Relaxed structures from a DFT study of the gas-phase reaction Ru(C6H6) + Si(OH)3(Si(OH)3) → Ru(Si(OH)3)2(C6H6); second reactant: a molecular model of an oxygen vacancy, surface modeled: silica

They can include metastable forms and fragments. Learned potentials proposed many of the starting structures.

A free molecule (6 C, 12 H, 6 O, 1 Ru and 2 Si atoms, singlet), relaxed in ωB97X-D3(BJ):
27
pbc="F F F"
Ru -0.441 -0.303 0.084
C -2.137 -1.808 0.057
H -3.161 -1.664 0.407
C -1.138 -2.271 0.979
H -1.419 -2.492 2.01
C 0.195 -2.419 0.567
H 0.966 -2.74 1.268
C 0.561 -1.994 -0.752
H 1.607 -2.025 -1.06
C -0.43 -1.53 -1.667
H -0.135 -1.218 -2.669
C -1.803 -1.482 -1.268
H -2.563 -1.107 -1.955
O -2.139 2.216 -1.407
H -2.283 3.163 -1.514
Si -0.859 1.82 -0.455
O -1.369 1.446 1.163
H -0.714 1.728 1.82
O 0.06 3.191 -0.456
H 0.739 3.178 0.238
O 2.689 -0.486 1.319
H 3.593 -0.419 0.992
Si 1.645 0.568 0.551
O 2.643 1.082 -0.69
H 2.202 1.622 -1.353
O 1.463 1.884 1.617
H 2.231 2.062 2.172

The reactants' complex (6 C, 12 H, 6 O, 1 Ru and 2 Si atoms, triplet), relaxed in ωB97X-D3(BJ):
27
pbc="F F F"
Ru -0.578 -0.438 -0.481
C -1.742 0.138 -2.232
H -2.632 0.768 -2.289
C -1.873 -1.275 -2.1
H -2.864 -1.729 -2.036
C -0.71 -2.086 -2.024
H -0.812 -3.165 -1.882
C 0.585 -1.501 -2.086
H 1.475 -2.128 -2
C 0.722 -0.094 -2.222
H 1.714 0.36 -2.251
C -0.443 0.73 -2.305
H -0.344 1.81 -2.44
O -0.369 -1.444 1.539
H 0.48 -1.901 1.559
Si -0.388 0.054 2.325
O -1.911 0.645 2.148
H -2.2 0.766 1.231
O -0.179 -0.17 3.935
H -0.949 -0.433 4.45
Si 1.435 1.257 1.523
O 2.484 0.051 1.112
H 3.421 0.273 1.163
O 1.055 2.323 0.33
H 0.436 1.936 -0.312
O 2.216 2.162 2.654
H 1.971 3.092 2.694
